Relaxed structures: Cmcm V2B3(010) on I4/mcm Ba3TiS5(001)

8 cells of V2B3(010) on 1 of Ba3TiS5(001), with [10-1] along [100]; the film is strained by +0.4% and −1.4% in the plane and +0.3% along its normal. The learned potential PET-MAD placed the film on the substrate, for up to three pairs of terminations. DFT then relaxed up to 6 Å on each side of the interface, with the rest of the substrate held and the rest of the film rigid, and the same atoms of each slab alone.

The interface (96 B, 18 Ba, 30 S, 6 Ti and 64 V atoms), relaxed in r2SCAN+rVV10:
214
Lattice="8.4275 0 0 0 8.4275 0 0 0 53.76" pbc="T T F"
S 3.976 4.101 6.638
Ba 3.47 6.873 6.914
Ba 1.348 3.05 7.026
S 2.66 0.915 8.778
S 1.265 5.568 8.819
S 7.304 2.8 8.965
S 5.559 7.115 9.028
Ti 0.041 4.239 10.205
Ba 4.325 4.189 10.229
Ti 4.16 8.4 10.211
Ba 8.389 0.002 10.518
S 5.363 1.309 11.57
S 1.359 3.022 11.572
S 7.19 5.414 11.641
S 2.994 7.146 11.652
S 0 0 13.706
Ba 2.854 1.36 13.706
Ba 7.067 2.854 13.706
S 4.214 4.214 13.706
Ba 1.36 5.574 13.706
Ba 5.574 7.067 13.706
S 5.47 1.257 15.813
S 1.257 2.957 15.813
S 7.171 5.47 15.813
S 2.957 7.171 15.813
Ba 0 0 17.173
Ti 4.214 0 17.173
Ti 0 4.214 17.173
Ba 4.214 4.214 17.173
S 2.957 1.257 18.532
S 7.171 2.957 18.532
S 1.257 5.47 18.532
S 5.47 7.171 18.532
S 0 0 20.64
Ba 5.574 1.36 20.64
Ba 1.36 2.854 20.64
S 4.214 4.214 20.64
Ba 7.067 5.574 20.64
Ba 2.854 7.067 20.64
S 2.94 1.241 22.71
S 7.232 2.962 22.733
S 1.268 5.453 22.709
S 5.394 7.171 22.735
Ba 4.258 4.186 23.847
Ba 8.367 8.403 23.836
Ti 4.156 0.008 24.148
Ti 0.04 4.227 24.149
S 5.434 1.38 25.349
S 7.196 5.603 25.351
S 1.457 3.096 25.526
S 2.72 7.312 25.527
Ba 3.18 1.317 27.442
Ba 1.021 5.528 27.472
S 3.395 4.054 29.056
V 7.637 1.904 30.608
V 3.415 2.06 30.639
V 1.429 4.012 30.616
V 5.417 4.054 30.572
V 3.421 6.05 30.585
V 7.628 6.192 30.628
V 1.277 8.249 30.607
V 5.561 8.264 30.617
B 1.308 1.924 31.227
B 5.529 1.944 31.218
B 7.638 4.046 31.169
B 1.31 6.141 31.204
B 5.522 6.154 31.21
B 3.415 8.263 31.158
B 7.633 8.262 31.23
B 3.43 4.057 31.461
B 2.369 0.873 32.133
B 0.249 2.989 32.133
B 6.582 5.092 32.125
B 4.465 7.214 32.122
B 6.578 0.887 32.158
B 4.502 2.976 32.207
B 2.344 5.123 32.201
B 0.261 7.2 32.159
V 0.262 0.89 33.04
V 4.473 0.882 33.042
V 6.584 2.991 33.038
V 0.255 5.096 33.04
V 2.365 7.206 33.035
V 6.569 7.198 33.035
V 2.354 2.981 33.069
V 4.482 5.112 33.068
B 2.364 0.878 33.894
B 6.581 0.883 33.9
B 0.254 2.99 33.895
B 4.48 2.988 33.925
B 2.36 5.105 33.923
B 6.582 5.098 33.891
B 0.258 7.205 33.899
B 4.471 7.209 33.89
B 1.308 1.933 34.77
B 5.531 1.933 34.773
B 3.419 4.045 34.775
B 7.632 4.045 34.766
B 1.307 6.157 34.773
B 5.529 6.156 34.768
B 3.418 8.257 34.766
B 7.632 8.257 34.766
V 3.419 1.938 35.635
V 7.632 1.938 35.635
V 1.312 4.045 35.635
V 5.526 4.045 35.635
V 3.419 6.152 35.635
V 7.632 6.152 35.635
V 1.312 8.259 35.635
V 5.526 8.259 35.635
B 1.312 1.938 36.499
B 5.525 1.938 36.499
B 3.418 4.045 36.499
B 7.632 4.045 36.499
B 1.312 6.152 36.499
B 5.525 6.152 36.499
B 3.418 8.259 36.499
B 7.632 8.259 36.499
B 2.365 0.884 37.44
B 6.578 0.884 37.44
B 0.258 2.991 37.44
B 4.471 2.991 37.44
B 2.365 5.098 37.44
B 6.578 5.098 37.44
B 0.258 7.205 37.44
B 4.471 7.205 37.44
V 0.258 0.885 38.113
V 4.472 0.885 38.113
V 2.365 2.992 38.113
V 6.579 2.992 38.113
V 0.258 5.099 38.113
V 4.472 5.099 38.113
V 2.365 7.205 38.113
V 6.579 7.205 38.113
V 2.364 0.885 39.755
V 6.578 0.885 39.755
V 0.257 2.991 39.755
V 4.471 2.991 39.755
V 2.364 5.098 39.755
V 6.578 5.098 39.755
V 0.257 7.205 39.755
V 4.471 7.205 39.755
B 0.258 0.885 40.428
B 4.472 0.885 40.428
B 2.365 2.991 40.428
B 6.578 2.991 40.428
B 0.258 5.098 40.428
B 4.472 5.098 40.428
B 2.365 7.205 40.428
B 6.578 7.205 40.428
B 3.418 1.938 41.369
B 7.632 1.938 41.369
B 1.311 4.045 41.369
B 5.525 4.045 41.369
B 3.418 6.152 41.369
B 7.632 6.152 41.369
B 1.311 8.259 41.369
B 5.525 8.259 41.369
V 1.311 1.938 42.233
V 5.525 1.938 42.233
V 3.418 4.045 42.233
V 7.632 4.045 42.233
V 1.311 6.152 42.233
V 5.525 6.152 42.233
V 3.418 8.259 42.233
V 7.632 8.259 42.233
B 3.418 1.938 43.097
B 7.632 1.938 43.097
B 1.312 4.045 43.097
B 5.525 4.045 43.097
B 3.418 6.151 43.097
B 7.632 6.151 43.097
B 1.312 8.258 43.097
B 5.525 8.258 43.097
B 0.258 0.885 43.954
B 4.472 0.885 43.954
B 2.365 2.992 43.954
B 6.579 2.992 43.954
B 0.258 5.098 43.954
B 4.472 5.098 43.954
B 2.365 7.205 43.954
B 6.579 7.205 43.954
V 2.365 0.884 44.782
V 6.579 0.884 44.782
V 0.259 2.991 44.782
V 4.472 2.991 44.782
V 2.365 5.098 44.782
V 6.579 5.098 44.782
V 0.259 7.205 44.782
V 4.472 7.205 44.782
B 0.259 0.884 45.689
B 4.472 0.884 45.689
B 2.365 2.991 45.689
B 6.579 2.991 45.689
B 0.259 5.098 45.689
B 4.472 5.098 45.689
B 2.365 7.205 45.689
B 6.579 7.205 45.689
B 3.42 1.939 46.657
B 7.634 1.939 46.657
B 1.313 4.046 46.657
B 5.527 4.046 46.657
B 3.42 6.152 46.657
B 7.634 6.152 46.657
B 1.313 8.259 46.657
B 5.527 8.259 46.657
V 1.313 1.937 47.179
V 5.527 1.937 47.179
V 3.42 4.044 47.179
V 7.633 4.044 47.179
V 1.313 6.151 47.179
V 5.527 6.151 47.179
V 3.42 8.258 47.179
V 7.633 8.258 47.179

The strained slab of Cmcm V2B3(010) alone (96 B and 64 V atoms), relaxed in r2SCAN+rVV10:
160
Lattice="8.4275 0 0 0 8.4275 0 0 0 30.24" pbc="T T F"
V 3.411 1.933 6.81
V 7.625 1.933 6.81
V 1.304 4.04 6.81
V 5.518 4.04 6.81
V 3.411 6.146 6.81
V 7.625 6.146 6.81
V 1.304 8.253 6.81
V 5.518 8.253 6.81
B 1.304 1.933 7.405
B 5.518 1.933 7.405
B 3.411 4.039 7.405
B 7.625 4.039 7.405
B 1.304 6.146 7.405
B 5.518 6.146 7.405
B 3.411 8.253 7.405
B 7.625 8.253 7.405
B 2.358 0.879 8.337
B 6.572 0.879 8.337
B 0.251 2.986 8.337
B 4.465 2.986 8.337
B 2.358 5.093 8.337
B 6.572 5.093 8.337
B 0.251 7.2 8.337
B 4.465 7.2 8.337
V 0.251 0.879 9.225
V 4.465 0.879 9.225
V 2.358 2.986 9.225
V 6.572 2.986 9.225
V 0.251 5.093 9.225
V 4.465 5.093 9.225
V 2.358 7.2 9.225
V 6.572 7.2 9.225
B 2.358 0.879 10.084
B 6.572 0.879 10.084
B 0.251 2.986 10.084
B 4.465 2.986 10.084
B 2.358 5.093 10.084
B 6.572 5.093 10.084
B 0.251 7.2 10.084
B 4.465 7.2 10.084
B 1.304 1.933 10.95
B 5.518 1.933 10.95
B 3.411 4.04 10.95
B 7.625 4.04 10.95
B 1.304 6.146 10.95
B 5.518 6.146 10.95
B 3.411 8.253 10.95
B 7.625 8.253 10.95
V 3.411 1.933 11.818
V 7.625 1.933 11.818
V 1.305 4.04 11.818
V 5.518 4.04 11.818
V 3.411 6.146 11.818
V 7.625 6.146 11.818
V 1.305 8.253 11.818
V 5.518 8.253 11.818
B 1.304 1.933 12.682
B 5.518 1.933 12.682
B 3.411 4.039 12.682
B 7.625 4.039 12.682
B 1.304 6.146 12.682
B 5.518 6.146 12.682
B 3.411 8.253 12.682
B 7.625 8.253 12.682
B 2.357 0.879 13.622
B 6.571 0.879 13.622
B 0.251 2.986 13.622
B 4.464 2.986 13.622
B 2.357 5.092 13.622
B 6.571 5.092 13.622
B 0.251 7.199 13.622
B 4.464 7.199 13.622
V 0.251 0.879 14.295
V 4.465 0.879 14.295
V 2.358 2.986 14.295
V 6.572 2.986 14.295
V 0.251 5.093 14.295
V 4.465 5.093 14.295
V 2.358 7.2 14.295
V 6.572 7.2 14.295
V 2.357 0.879 15.937
V 6.571 0.879 15.937
V 0.25 2.986 15.937
V 4.464 2.986 15.937
V 2.357 5.093 15.937
V 6.571 5.093 15.937
V 0.25 7.2 15.937
V 4.464 7.2 15.937
B 0.251 0.879 16.61
B 4.464 0.879 16.61
B 2.357 2.986 16.61
B 6.571 2.986 16.61
B 0.251 5.093 16.61
B 4.464 5.093 16.61
B 2.357 7.2 16.61
B 6.571 7.2 16.61
B 3.411 1.933 17.551
B 7.625 1.933 17.551
B 1.304 4.04 17.551
B 5.518 4.04 17.551
B 3.411 6.146 17.551
B 7.625 6.146 17.551
B 1.304 8.253 17.551
B 5.518 8.253 17.551
V 1.304 1.933 18.415
V 5.518 1.933 18.415
V 3.411 4.04 18.415
V 7.625 4.04 18.415
V 1.304 6.147 18.415
V 5.518 6.147 18.415
V 3.411 8.254 18.415
V 7.625 8.254 18.415
B 3.411 1.932 19.28
B 7.625 1.932 19.28
B 1.304 4.039 19.28
B 5.518 4.039 19.28
B 3.411 6.146 19.28
B 7.625 6.146 19.28
B 1.304 8.253 19.28
B 5.518 8.253 19.28
B 0.251 0.879 20.137
B 4.465 0.879 20.137
B 2.358 2.986 20.137
B 6.572 2.986 20.137
B 0.251 5.093 20.137
B 4.465 5.093 20.137
B 2.358 7.2 20.137
B 6.572 7.2 20.137
V 2.358 0.879 20.965
V 6.572 0.879 20.965
V 0.251 2.986 20.965
V 4.465 2.986 20.965
V 2.358 5.092 20.965
V 6.572 5.092 20.965
V 0.251 7.199 20.965
V 4.465 7.199 20.965
B 0.251 0.879 21.871
B 4.465 0.879 21.871
B 2.358 2.986 21.871
B 6.572 2.986 21.871
B 0.251 5.093 21.871
B 4.465 5.093 21.871
B 2.358 7.2 21.871
B 6.572 7.2 21.871
B 3.413 1.933 22.84
B 7.627 1.933 22.84
B 1.306 4.04 22.84
B 5.52 4.04 22.84
B 3.413 6.147 22.84
B 7.627 6.147 22.84
B 1.306 8.254 22.84
B 5.52 8.254 22.84
V 1.306 1.932 23.361
V 5.519 1.932 23.361
V 3.412 4.038 23.361
V 7.626 4.038 23.361
V 1.306 6.145 23.361
V 5.519 6.145 23.361
V 3.412 8.252 23.361
V 7.626 8.252 23.361
